Relaxed structures from a DFT study of NEtMe2 adsorbed on bare Cu(111)

They can include metastable forms and reference structures, such as a clean host or a free molecule. Learned potentials proposed many of the starting structures, and made any amorphous part.

A slab (C4Cu64H11N), relaxed in r2SCAN+rVV10 with the first 32 atoms held:
80
Lattice="10.07 0 0 -5.035 8.7209 0 0 0 27" pbc="T T F"
Cu 0 1.454 5
Cu 2.518 1.454 5
Cu 5.035 1.454 5
Cu 7.553 1.454 5
Cu -1.259 3.634 5
Cu 1.259 3.634 5
Cu 3.776 3.634 5
Cu 6.294 3.634 5
Cu -2.518 5.814 5
Cu 0 5.814 5
Cu 2.518 5.814 5
Cu 5.035 5.814 5
Cu -3.776 7.994 5
Cu -1.259 7.994 5
Cu 1.259 7.994 5
Cu 3.776 7.994 5
Cu 1.259 0.727 7.056
Cu 3.776 0.727 7.056
Cu 6.294 0.727 7.056
Cu 8.811 0.727 7.056
Cu 0 2.907 7.056
Cu 2.518 2.907 7.056
Cu 5.035 2.907 7.056
Cu 7.553 2.907 7.056
Cu -1.259 5.087 7.056
Cu 1.259 5.087 7.056
Cu 3.776 5.087 7.056
Cu 6.294 5.087 7.056
Cu -2.518 7.267 7.056
Cu 0 7.267 7.056
Cu 2.518 7.267 7.056
Cu 5.035 7.267 7.056
Cu 2.479 0.019 9.088
Cu 4.998 0.023 9.089
Cu 7.518 0.02 9.09
Cu 10.033 0.021 9.088
Cu 1.221 2.2 9.088
Cu 3.739 2.201 9.096
Cu 6.257 2.201 9.098
Cu 8.776 2.2 9.09
Cu -0.038 4.404 9.132
Cu 2.483 4.38 9.088
Cu 4.998 4.382 9.096
Cu 7.514 4.38 9.089
Cu -1.277 6.551 9.134
Cu 1.202 6.551 9.132
Cu 3.74 6.563 9.088
Cu 6.257 6.564 9.088
Cu -0.046 1.476 11.121
Cu 2.47 1.48 11.13
Cu 4.988 1.486 11.133
Cu 7.507 1.479 11.132
Cu -1.322 3.644 11.101
Cu 1.231 3.643 11.102
Cu 3.734 3.657 11.131
Cu 6.242 3.658 11.133
Cu -2.589 5.832 11.101
Cu 2.495 5.833 11.101
Cu 4.988 5.842 11.13
Cu -3.826 8.023 11.117
Cu -1.31 8.047 11.101
Cu 1.218 8.043 11.101
Cu 3.733 8.022 11.121
Cu -0.042 5.838 11.339
N -0.059 5.847 13.547
H -2.131 6.07 13.537
H -1.221 7.577 13.531
H 0.775 3.921 13.632
H 2.035 6.007 13.628
H -0.995 3.967 13.715
H 1.169 7.552 13.719
C -0.079 4.463 14.045
C 1.158 6.509 14.044
C -1.273 6.582 13.99
H -0.018 4.428 15.139
H 1.22 6.467 15.139
C -1.492 6.722 15.49
H -2.417 7.28 15.645
H -1.605 5.758 15.987
H -0.69 7.276 15.979

A slab (C4Cu64H11N), relaxed in r2SCAN+rVV10 with the first 32 atoms held:
80
Lattice="10.07 0 0 -5.035 8.7209 0 0 0 27" pbc="T T F"
Cu 0 1.454 5
Cu 2.518 1.454 5
Cu 5.035 1.454 5
Cu 7.553 1.454 5
Cu -1.259 3.634 5
Cu 1.259 3.634 5
Cu 3.776 3.634 5
Cu 6.294 3.634 5
Cu -2.518 5.814 5
Cu 0 5.814 5
Cu 2.518 5.814 5
Cu 5.035 5.814 5
Cu -3.776 7.994 5
Cu -1.259 7.994 5
Cu 1.259 7.994 5
Cu 3.776 7.994 5
Cu 1.259 0.727 7.056
Cu 3.776 0.727 7.056
Cu 6.294 0.727 7.056
Cu 8.811 0.727 7.056
Cu 0 2.907 7.056
Cu 2.518 2.907 7.056
Cu 5.035 2.907 7.056
Cu 7.553 2.907 7.056
Cu -1.259 5.087 7.056
Cu 1.259 5.087 7.056
Cu 3.776 5.087 7.056
Cu 6.294 5.087 7.056
Cu -2.518 7.267 7.056
Cu 0 7.267 7.056
Cu 2.518 7.267 7.056
Cu 5.035 7.267 7.056
Cu 2.481 0.022 9.096
Cu 4.997 0.022 9.095
Cu 7.517 0.022 9.103
Cu 10.03 0.023 9.103
Cu 1.22 2.201 9.1
Cu 3.739 2.203 9.092
Cu 6.258 2.2 9.101
Cu 8.773 2.199 9.104
Cu -0.036 4.383 9.096
Cu 2.482 4.381 9.094
Cu 4.996 4.381 9.093
Cu 7.513 4.382 9.095
Cu -1.296 6.562 9.099
Cu 1.221 6.56 9.096
Cu 3.739 6.562 9.1
Cu 6.256 6.56 9.095
Cu -0.041 1.482 11.138
Cu 2.476 1.481 11.125
Cu 4.98 1.48 11.123
Cu 7.502 1.48 11.14
Cu -1.305 3.674 11.117
Cu 1.214 3.665 11.125
Cu 3.729 3.66 11.129
Cu 6.243 3.667 11.122
Cu -2.565 5.842 11.133
Cu -0.049 5.841 11.135
Cu 2.468 5.837 11.127
Cu 4.99 5.836 11.127
Cu -3.814 8.015 11.121
Cu -1.307 8.021 11.133
Cu 1.201 8.014 11.118
Cu 3.73 8.013 11.137
H 7.513 1.421 13.134
H 0.003 1.498 13.258
H 3.737 7.99 13.33
H -1.896 3.58 14.136
C 7.539 1.505 14.269
H 6.445 3.34 14.311
C -0.115 1.472 14.379
C 3.678 8.156 14.44
H 6.667 0.942 14.609
C 7.419 2.969 14.635
H -0.066 2.5 14.73
N 8.721 0.84 14.753
H 0.732 0.91 14.772
H 2.757 7.689 14.787
H 4.539 7.657 14.885
H 7.506 3.107 15.715

A slab (C4Cu64H11N), relaxed in rev-vdW-DF2 with the first 32 atoms held:
80
Lattice="10.204 0 0 -5.102 8.8369 0 0 0 27.3591" pbc="T T F"
Cu 0 1.473 5.066
Cu 2.551 1.473 5.066
Cu 5.102 1.473 5.066
Cu 7.653 1.473 5.066
Cu -1.276 3.682 5.066
Cu 1.276 3.682 5.066
Cu 3.826 3.682 5.066
Cu 6.378 3.682 5.066
Cu -2.551 5.891 5.066
Cu 0 5.891 5.066
Cu 2.551 5.891 5.066
Cu 5.102 5.891 5.066
Cu -3.826 8.1 5.066
Cu -1.276 8.1 5.066
Cu 1.276 8.1 5.066
Cu 3.826 8.1 5.066
Cu 1.276 0.737 7.15
Cu 3.826 0.737 7.15
Cu 6.378 0.737 7.15
Cu 8.928 0.737 7.15
Cu 0 2.946 7.15
Cu 2.551 2.946 7.15
Cu 5.102 2.946 7.15
Cu 7.653 2.946 7.15
Cu -1.276 5.155 7.15
Cu 1.276 5.155 7.15
Cu 3.826 5.155 7.15
Cu 6.378 5.155 7.15
Cu -2.551 7.364 7.15
Cu 0 7.364 7.15
Cu 2.552 7.364 7.15
Cu 5.102 7.364 7.15
Cu 2.516 0.018 9.206
Cu 7.621 0.019 9.206
Cu 10.172 0.021 9.213
Cu 1.242 2.231 9.205
Cu 8.895 2.231 9.207
Cu -0.036 4.438 9.208
Cu 2.515 4.435 9.202
Cu 5.07 4.44 9.205
Cu 7.622 4.437 9.209
Cu -1.308 6.647 9.209
Cu 1.24 6.648 9.206
Cu 3.793 6.647 9.212
Cu 6.344 6.648 9.217
Cu 5.065 0.045 9.254
Cu 3.813 2.216 9.252
Cu 6.321 2.217 9.255
Cu 2.488 1.487 11.244
Cu 3.783 3.728 11.238
Cu 1.247 8.114 11.244
Cu -0.041 1.498 11.279
Cu 7.633 1.494 11.251
Cu -1.314 3.707 11.274
Cu 1.231 3.707 11.263
Cu 6.341 3.725 11.25
Cu -2.591 5.915 11.283
Cu -0.043 5.911 11.267
Cu 2.51 5.912 11.268
Cu 5.061 5.92 11.28
Cu -3.872 8.123 11.282
Cu -1.334 8.112 11.255
Cu 3.793 8.122 11.27
Cu 5.067 1.49 11.536
H 1.379 8.094 13.454
H 3.891 3.392 13.707
N 4.992 1.581 13.816
H 2.897 1.911 13.829
H 6.245 3.272 13.927
H -1.126 8.591 13.916
H 7.104 1.718 14.021
C 3.818 2.4 14.18
C 6.198 2.252 14.336
C 4.807 0.245 14.452
C 0.93 8.187 14.461
H 0.639 7.175 14.775
H 1.714 8.548 15.143
H 3.762 2.529 15.28
H 6.17 2.309 15.443
H 4.473 0.408 15.498

A slab (C4Cu64H11N), relaxed in vdW-DF2 with the first 32 atoms held:
80
Lattice="10.6168 0 0 -5.3084 9.1944 0 0 0 28.4661" pbc="T T F"
Cu 0 1.533 5.271
Cu 2.655 1.533 5.271
Cu 5.308 1.533 5.271
Cu 7.963 1.533 5.271
Cu -1.327 3.831 5.271
Cu 1.327 3.831 5.271
Cu 3.981 3.831 5.271
Cu 6.636 3.831 5.271
Cu -2.655 6.13 5.271
Cu 0 6.13 5.271
Cu 2.655 6.13 5.271
Cu 5.308 6.13 5.271
Cu -3.981 8.428 5.271
Cu -1.327 8.428 5.271
Cu 1.327 8.428 5.271
Cu 3.981 8.428 5.271
Cu 1.327 0.766 7.439
Cu 3.981 0.766 7.439
Cu 6.636 0.766 7.439
Cu 9.289 0.766 7.439
Cu 0 3.065 7.439
Cu 2.655 3.065 7.439
Cu 5.308 3.065 7.439
Cu 7.963 3.065 7.439
Cu -1.327 5.363 7.439
Cu 1.327 5.363 7.439
Cu 3.981 5.363 7.439
Cu 6.636 5.363 7.439
Cu -2.655 7.662 7.439
Cu 0 7.662 7.439
Cu 2.655 7.662 7.439
Cu 5.308 7.662 7.439
Cu 2.632 0.011 9.578
Cu 5.281 0.04 9.626
Cu 7.941 0.015 9.576
Cu 10.596 0.016 9.584
Cu 1.304 2.315 9.577
Cu 3.978 2.3 9.622
Cu 6.589 2.3 9.628
Cu 9.267 2.315 9.578
Cu -0.025 4.611 9.582
Cu 2.628 4.608 9.573
Cu 5.288 4.612 9.576
Cu 7.942 4.61 9.581
Cu -1.348 6.91 9.581
Cu 1.302 6.909 9.576
Cu 3.959 6.91 9.584
Cu 6.612 6.91 9.588
Cu -0.023 1.549 11.743
Cu 2.611 1.536 11.704
Cu 7.96 1.547 11.715
Cu -1.347 3.847 11.741
Cu 1.302 3.846 11.73
Cu 3.956 3.866 11.701
Cu 6.617 3.863 11.716
Cu -2.676 6.144 11.746
Cu -0.023 6.141 11.736
Cu 2.631 6.141 11.734
Cu 5.285 6.148 11.744
Cu -4.007 8.44 11.746
Cu -1.363 8.431 11.726
Cu 1.316 8.432 11.7
Cu 3.967 8.441 11.732
Cu 5.292 1.54 12.004
H 1.542 8.613 14.133
H 3.904 3.319 14.413
H 3.082 1.753 14.533
N 5.202 1.645 14.57
H 6.269 3.466 14.633
H -0.939 8.924 14.729
H 7.287 2.029 14.759
C 3.926 2.341 14.897
C 6.339 2.467 15.066
C 5.168 0.291 15.221
C 1.169 8.693 15.158
H 0.99 7.679 15.523
H 1.954 9.137 15.772
H 3.821 2.479 15.984
H 6.319 2.554 16.164
H 4.877 0.417 16.277

The free adsorbate (C4H11N), relaxed in rev-vdW-DF2:
16
C4H11N
C -1.918 -0.073 -0.619
C -0.61 0.662 -0.357
N 0.543 -0.225 -0.227
C 1.779 0.54 -0.204
C 0.452 -1.078 0.948
H -1.813 -0.748 -1.481
H -2.717 0.649 -0.838
H -2.242 -0.667 0.246
H -0.402 1.34 -1.2
H -0.714 1.306 0.55
H 2.639 -0.142 -0.159
H 1.862 1.144 -1.118
H 1.839 1.228 0.672
H 0.392 -0.488 1.894
H -0.431 -1.726 0.891
H 1.341 -1.721 1.004

The free adsorbate (C4H11N), relaxed in vdW-DF2:
16
C4H11N
C -1.938 -0.072 -0.637
C -0.624 0.67 -0.35
N 0.545 -0.229 -0.221
C 1.798 0.544 -0.212
C 0.462 -1.085 0.975
H -1.826 -0.72 -1.509
H -2.732 0.65 -0.841
H -2.259 -0.682 0.207
H -0.412 1.351 -1.179
H -0.739 1.296 0.557
H 2.648 -0.139 -0.169
H 1.873 1.132 -1.127
H 1.866 1.233 0.651
H 0.41 -0.496 1.91
H -0.417 -1.727 0.924
H 1.344 -1.725 1.022
